Computed properties of In6Bi3Te2Se (C2/m)

This crystal was built from Y2SbTe (P4/mmm; itself a constructed crystal) by replacing 33.3% of the Te by Se in an ordered pattern, then replacing Y by In, then replacing Sb by Bi.

How was it computed?
Our DFT code relaxed the cell in r2SCAN, with our DFT code's soft PAW datasets, plane waves to 500 eV, Gaussian smearing of 0.1 eV. A copy was also relaxed with the hybrid HSE06 (our DFT code) and PBEsol (our DFT code).

Computing times, on virtual CPUs of a shared AMD EPYC server
Method | k-points | One run
r2SCAN (our DFT code) | 6×6×4 | 94 s on 2 CPUs
PBEsol (our DFT code) | 6×6×4 | 1.8 min on 1 CPU
TPSS (VASP) | 6×6×4 | not given
HSE06 (our DFT code) | 6×6×4 | 91 s on 12 CPUs
One run is the wall time to compute the 12-atom cell from scratch, at fixed geometry with those k-points, plus any analysis of its bands, orbitals and charges, which differs between methods.

HSE06 tends to make a metal's bands too wide and its moments too large, so a GGA is often nearer to measurement. The density of states is a broadened average over interpolated bands, and can be 20% or more from the value at the Fermi level itself.

Where are the atoms?
The crystal is monoclinic (C2/m). Its primitive cell in extended XYZ format, in Å:
12
Lattice="4.3906 -4.3906 0 -4.3775 0.0131 -6.1481 4.3888 4.3888 -6.1654" pbc="T T T"
In 0.103 -4.287 -6.147
In 0.008 0.008 -6.154
In 4.304 -0.087 -6.16
In 2.202 -2.188 -3.22
In 2.205 -2.186 -9.088
In 2.202 2.202 -9.237
Bi 4.398 0.007 -9.237
Bi 0.008 0.008 -3.089
Bi 0.008 0.008 -9.219
Se 2.203 -2.187 -6.154
Te 2.192 2.192 -6.145
Te 2.202 -2.189 -0.015

What does the calculation predict?
Method | Formation energy (eV/atom) | Volume per atom (Å³) | Bulk modulus (GPa) | Density of states within 0.4 eV of E_F (states/eV per atom)
r2SCAN | −0.226 | 29.59 | n/a | 0.37
HSE06 | −0.183 | 29.35 | n/a | 0.33
PBEsol | −0.146 | 28.73 | 50 | 0.41

It has no band gap in r2SCAN. It has none in HSE06 either. GAM in the program VASP disagrees on the volume per atom, giving 34.29 Å³.

What is known of its stability?
At 0 K, r2SCAN finds it unstable, with imaginary vibration at the zone centre (down to 46i cm⁻¹).